Relaxed structures: Fddd SrN6(113) on I-42d CuGaS2(101)

1 cell of SrN6(113) on 2 of CuGaS2(101), with [1-10] along [11-1]; the film is strained by −1.2% and −3.4% in the plane and +5.0% along its normal. The learned potential PET-MAD placed the film on the substrate, for up to three pairs of terminations. DFT then relaxed up to 6 Å on each side of the interface, with the rest of the substrate held and the rest of the film rigid, and the same atoms of each slab alone.

The interface (20 Cu, 20 Ga, 72 N, 40 S and 12 Sr atoms), relaxed in r2SCAN+rVV10:
164
Lattice="-2.6528 5.8653 0 -7.9583 -5.8653 0 0 0 56" pbc="T T F"
S -9.284 -0.834 6.869
S -3.979 -0.834 6.869
S -6.692 -3.13 7.856
S -4.04 2.735 7.856
Ga -8.339 0.771 7.995
Ga -3.034 0.771 7.995
Ga -5.313 -1.472 8.549
Ga -2.661 4.394 8.549
S -6.557 0.371 9.277
S -1.252 0.371 9.277
Cu -7.859 -3.69 9.737
Cu -5.207 2.175 9.737
S -9.297 -1.992 10.379
S -3.992 -1.992 10.379
Cu -7.992 -0.219 10.96
Cu -2.686 -0.22 10.96
S -6.631 -4.296 11.572
S -3.979 1.569 11.572
Ga -5.306 -2.533 12.161
Ga -2.653 3.332 12.161
S -6.634 -0.767 12.752
S -1.329 -0.767 12.752
Ga -7.958 -4.866 13.344
Ga -5.306 0.999 13.344
S -6.632 2.767 13.937
S -1.326 2.767 13.937
Cu -7.958 -1.333 14.527
Cu -2.653 -1.333 14.527
S -9.282 0.433 15.118
S -3.977 0.433 15.118
Cu -5.306 -3.666 15.71
Cu -2.653 2.199 15.71
S -6.632 -1.901 16.299
S -3.979 3.964 16.299
Ga -5.306 -0.134 16.893
Ga -2.653 5.732 16.893
S -6.634 1.633 17.484
S -1.329 1.633 17.484
Ga -7.958 -2.466 18.076
Ga -5.306 3.399 18.076
S -9.285 -0.699 18.669
S -3.979 -0.699 18.669
Cu -7.958 1.066 19.259
Cu -2.653 1.066 19.259
S -6.629 -3.033 19.85
S -3.977 2.832 19.85
Cu -5.306 -1.267 20.442
Cu -2.653 4.599 20.442
S -6.632 0.499 21.031
S -1.326 0.499 21.031
Ga -7.958 -3.599 21.625
Ga -5.306 2.266 21.625
S -9.287 -1.833 22.216
S -3.982 -1.833 22.216
Ga -7.958 -0.067 22.808
Ga -2.653 -0.067 22.808
S -6.632 -4.165 23.401
S -3.979 1.701 23.401
Cu -5.306 -2.4 23.991
Cu -2.653 3.466 23.991
S -6.624 -0.637 24.585
S -1.32 -0.623 24.572
Cu -7.949 -4.736 25.185
Cu -5.303 1.128 25.179
S -9.257 -2.954 25.741
S -6.627 2.902 25.757
Ga -2.684 -1.181 26.318
Ga -7.908 -1.22 26.399
S -9.183 0.618 26.891
S -4.017 0.556 26.979
Ga -2.585 2.27 27.523
Ga -5.244 -3.473 27.605
S -3.842 4.16 28.016
S -6.603 -1.728 28.213
Cu -0.307 0.38 28.18
Cu -5.409 0.204 28.746
Cu -5.36 3.217 29.205
S -1.579 1.694 29.42
S -6.893 1.743 29.484
Cu -7.957 -2.649 29.756
N -4.474 0.151 30.721
N -3.606 -0.603 30.911
N -2.724 -1.387 31.029
N -8.382 -1.129 31.074
N -7.064 -3.942 31.301
Sr -2.941 5.434 31.422
N -7.633 -0.598 31.81
N -6.243 -3.426 31.953
Sr -5.612 2.144 32.283
N -3.065 2.94 32.327
N -5.406 -2.89 32.578
N -6.918 -0.072 32.572
N -2.381 2.042 32.642
N -1.724 1.132 32.972
N -9.839 -0.386 33.913
N -9.106 -1.277 34.116
N -8.352 -2.155 34.283
N -3.119 -1.96 34.273
N -4.666 0.938 34.441
Sr -5.771 -1.394 34.67
N -2.372 -1.462 35.023
N -3.897 1.485 35.135
Sr -8.5 -4.474 35.432
N -5.882 -3.812 35.671
N -1.648 -0.96 35.796
N -3.118 2.035 35.809
N -7.94 1.079 35.939
N -7.382 0.09 36.229
N -4.38 -1.076 37.069
N -8.743 -2.509 37.375
N -3.96 -2.118 37.4
N -7.617 -5.428 37.639
N -6.133 2.732 37.728
Sr -3.329 3.624 37.931
N -7.911 -2.407 38.19
N -9.412 0.556 38.437
Sr -6.019 0.389 38.676
N -3.214 1.283 38.886
N -7.027 -2.285 38.959
N -2.748 0.268 39.218
N -8.556 0.659 39.228
N -2.317 -0.778 39.533
N -1.967 3.922 40.373
N -6.331 2.488 40.679
N -1.547 2.88 40.704
N -5.205 -0.43 40.943
N -1.068 1.865 41.032
Sr -6.223 -3.109 41.235
N -5.498 2.591 41.495
N -4.347 -0.311 41.741
Sr -0.954 -0.478 41.98
N -8.76 0.415 42.19
N -4.615 2.713 42.263
N -8.294 -0.6 42.522
N -3.491 -0.208 42.532
N -7.862 -1.645 42.837
N -4.86 -2.811 43.677
N -7.093 2.012 44.008
N -1.222 1.106 44.112
N -2.645 4.095 44.131
N -6.55 1.026 44.327
Sr -3.814 1.711 44.457
N -8.345 -4.282 44.776
N -9.87 -1.346 44.937
Sr -6.518 -1.393 45.382
N -7.517 -3.821 45.459
N -9.125 -0.93 45.736
N -3.978 -0.592 45.657
N -3.226 -1.48 45.773
N -5.144 3.491 45.93
N -2.542 2.021 46.851
N -1.914 1.091 47.179
N -5.382 -2.766 47.376
N -1.257 0.175 47.483
N -6.78 0.069 47.626
Sr -9.276 0.847 47.697
N -4.61 -2.268 48.117
N -5.914 0.686 48.144
Sr -4.023 3.589 48.308
N -5.062 1.285 48.658
N -3.838 -1.766 48.828
N -9.596 -1.489 49.04
N -8.015 -3.222 49.09
N -8.787 -2.36 49.061

The strained slab of Fddd SrN6(113) alone (72 N and 12 Sr atoms), relaxed in r2SCAN+rVV10:
84
Lattice="-2.6528 5.8653 0 -7.9583 -5.8653 0 0 0 32" pbc="T T F"
N -2.655 -1.294 6.931
N -3.473 -0.431 6.936
N -4.263 0.416 6.932
N -8.386 -1.053 7.156
N -7.133 -4.092 7.354
Sr -2.908 5.362 7.636
N -6.305 -3.446 7.847
N -7.644 -0.503 7.865
N -5.46 -2.782 8.341
Sr -5.628 2.252 8.263
N -3.029 2.911 8.429
N -6.904 0.044 8.606
N -2.367 2 8.744
N -1.734 1.078 9.082
N -9.825 -0.43 10.06
N -3.109 -1.856 10.23
N -9.065 -1.309 10.202
N -8.291 -2.179 10.309
N -4.717 1.038 10.489
Sr -5.746 -1.363 10.579
N -2.372 -1.413 11.026
N -3.911 1.537 11.175
Sr -8.469 -4.467 11.495
N -5.818 -3.813 11.621
N -1.655 -0.962 11.832
N -3.092 2.043 11.842
N -7.892 1.079 11.931
N -7.35 0.092 12.259
N -4.347 -1.074 13.099
N -8.711 -2.507 13.405
N -3.928 -2.116 13.43
N -7.585 -5.425 13.669
N -6.101 2.735 13.758
Sr -3.297 3.626 13.96
N -7.879 -2.404 14.22
N -9.38 0.559 14.467
Sr -5.987 0.392 14.706
N -3.182 1.285 14.916
N -6.995 -2.283 14.989
N -2.716 0.27 15.248
N -8.524 0.662 15.258
N -2.284 -0.775 15.563
N -1.935 3.924 16.403
N -6.298 2.491 16.709
N -1.515 2.882 16.734
N -5.173 -0.428 16.973
N -1.036 1.868 17.062
Sr -6.191 -3.107 17.265
N -5.466 2.593 17.524
N -4.314 -0.308 17.771
Sr -0.922 -0.476 18.01
N -8.728 0.418 18.22
N -4.583 2.715 18.293
N -8.261 -0.597 18.552
N -3.459 -0.205 18.562
N -7.83 -1.643 18.867
N -4.828 -2.809 19.707
N -7.061 2.015 20.038
N -1.19 1.109 20.142
N -2.613 4.098 20.161
N -6.518 1.029 20.357
Sr -3.782 1.714 20.486
N -8.313 -4.279 20.806
N -9.838 -1.343 20.967
Sr -6.486 -1.39 21.412
N -7.485 -3.818 21.488
N -3.946 -0.589 21.686
N -3.194 -1.477 21.803
N -9.093 -0.927 21.766
N -5.112 3.494 21.96
N -2.51 2.023 22.881
N -1.882 1.093 23.209
N -5.349 -2.763 23.406
N -1.225 0.177 23.513
N -6.747 0.072 23.656
Sr -9.244 0.85 23.727
N -4.578 -2.265 24.147
N -5.882 0.689 24.174
Sr -3.991 3.592 24.338
N -5.03 1.288 24.688
N -3.806 -1.764 24.858
N -7.983 -3.22 25.12
N -8.755 -2.357 25.091
N -9.564 -1.486 25.07

The interface (20 Cu, 20 Ga, 72 N, 40 S and 12 Sr atoms), relaxed in r2SCAN+rVV10:
164
Lattice="-2.6528 5.8653 0 -7.9583 -5.8653 0 0 0 56" pbc="T T F"
S -6.952 1.563 6.802
S -1.647 1.563 6.802
Cu -8.031 -5.598 7.357
Cu -5.378 0.267 7.357
Cu -8.263 -3.011 8.009
Cu -5.611 2.854 8.009
S -9.19 -0.915 8.309
S -3.884 -0.915 8.309
Ga -7.873 0.956 8.76
Ga -2.568 0.956 8.76
S -6.598 -3.18 9.465
S -3.945 2.685 9.465
Ga -5.313 -1.379 10.055
Ga -2.66 4.486 10.055
S -6.64 0.38 10.639
S -1.335 0.38 10.639
Cu -7.958 -3.727 11.216
Cu -5.305 2.138 11.216
S -9.282 -1.967 11.816
S -3.977 -1.967 11.816
Cu -7.958 -0.2 12.407
Cu -2.653 -0.2 12.407
S -6.632 -4.301 12.996
S -3.979 1.565 12.996
Ga -5.306 -2.533 13.59
Ga -2.653 3.332 13.59
S -6.634 -0.767 14.182
S -1.329 -0.767 14.182
Ga -7.958 -4.866 14.773
Ga -5.306 0.999 14.773
S -6.632 2.767 15.367
S -1.326 2.767 15.367
Cu -7.958 -1.333 15.956
Cu -2.653 -1.333 15.956
S -9.282 0.433 16.548
S -3.977 0.433 16.548
Cu -5.306 -3.666 17.139
Cu -2.653 2.199 17.139
S -6.632 -1.901 17.728
S -3.979 3.964 17.728
Ga -5.306 -0.134 18.322
Ga -2.653 5.732 18.322
S -6.634 1.633 18.913
S -1.329 1.633 18.913
Ga -7.958 -2.466 19.505
Ga -5.306 3.399 19.505
S -9.285 -0.699 20.099
S -3.979 -0.699 20.099
Cu -7.958 1.066 20.688
Cu -2.653 1.066 20.688
S -6.629 -3.033 21.279
S -3.977 2.832 21.279
Cu -5.306 -1.267 21.871
Cu -2.653 4.599 21.871
S -6.632 0.499 22.46
S -1.326 0.499 22.46
Ga -7.958 -3.599 23.054
Ga -5.306 2.266 23.054
S -9.287 -1.833 23.645
S -3.982 -1.833 23.645
Ga -7.962 -0.062 24.24
Ga -2.645 -0.065 24.236
S -6.652 -4.175 24.847
S -3.981 1.688 24.839
Cu -5.348 -2.388 25.389
Cu -2.654 3.454 25.417
S -6.658 -0.63 26.03
S -1.293 -0.613 25.992
Cu -7.932 -4.731 26.683
Cu -5.247 1.069 26.651
S -6.566 2.9 27.067
S -1.334 2.903 27.203
Ga -7.995 -1.169 27.816
Ga -2.627 -1.168 27.755
S -3.984 0.508 28.469
S -9.272 0.604 28.505
Ga -5.345 -3.385 28.711
Ga -2.798 2.398 28.862
S -6.675 -1.782 29.533
S -4.116 4.059 29.532
N -1.702 1.959 30.577
N -7.197 2.283 30.628
N -6.316 1.528 30.964
N -5.487 0.843 31.33
Sr -7.051 -4.249 31.512
N -2.31 1.519 31.504
N -2.582 5.166 32.02
Sr -4.199 -1.291 32.134
N -2.856 1.082 32.425
N -3.503 4.578 32.391
N -6.777 -1.872 32.662
N -4.442 3.956 32.747
N -7.398 -0.891 32.828
N -7.989 0.1 33.026
N -8.009 -4.37 34.044
N -6.722 2.793 34.127
N -8.769 -3.495 34.193
N -1.587 3.239 34.304
N -4.959 -0.068 34.48
Sr -4.093 2.383 34.716
N -4.813 -3.43 34.958
N -5.812 -0.488 35.166
Sr -9.284 -0.315 35.438
N -3.954 4.852 35.729
N -5.533 -3.801 35.804
N -6.674 -0.909 35.836
N -1.887 -0.029 35.976
N -2.436 0.973 36.247
N -5.438 2.139 37.088
N -9.033 -2.293 37.394
N -5.858 3.181 37.418
N -7.506 -5.24 37.657
N -3.685 -1.67 37.747
Sr -6.488 -2.561 37.949
N -1.907 3.47 38.209
N -0.406 0.506 38.455
Sr -3.799 0.673 38.695
N -6.603 -0.22 38.905
N -2.79 3.348 38.977
N -1.262 0.403 39.247
N -7.07 0.795 39.237
N -7.501 1.84 39.551
N -7.851 -2.859 40.392
N -8.27 -1.817 40.722
N -3.487 -1.425 40.698
N -4.613 1.493 40.961
N -8.75 -0.802 41.051
Sr -3.595 4.172 41.253
N -4.319 -1.528 41.513
N -5.471 1.374 41.76
Sr -6.211 -4.324 41.999
N -1.057 0.648 42.209
N -5.203 -1.65 42.281
N -1.524 1.663 42.541
N -6.327 1.271 42.551
N -1.955 2.708 42.855
N -4.957 3.874 43.696
N -2.725 -0.949 44.026
N -7.173 -3.032 44.15
N -8.596 -0.043 44.13
N -3.267 0.037 44.346
Sr -6.004 -0.648 44.475
N -9.431 -0.521 44.794
N -7.906 -3.457 44.956
Sr -3.3 2.455 45.401
N -2.301 4.883 45.477
N -5.84 1.655 45.675
N -8.651 -3.873 45.755
N -6.591 2.542 45.791
N -4.673 -2.428 45.949
N -7.276 -0.958 46.869
N -7.904 -0.028 47.197
N -4.436 3.828 47.394
N -8.561 0.888 47.502
N -3.038 0.993 47.644
Sr -0.542 0.215 47.715
N -5.207 3.33 48.136
N -3.904 0.377 48.163
Sr -5.794 -2.526 48.327
N -4.755 -0.222 48.676
N -5.98 2.829 48.847
N -8.18 -3.314 49.059
N -8.989 -2.443 49.079
N -9.761 -1.58 49.109
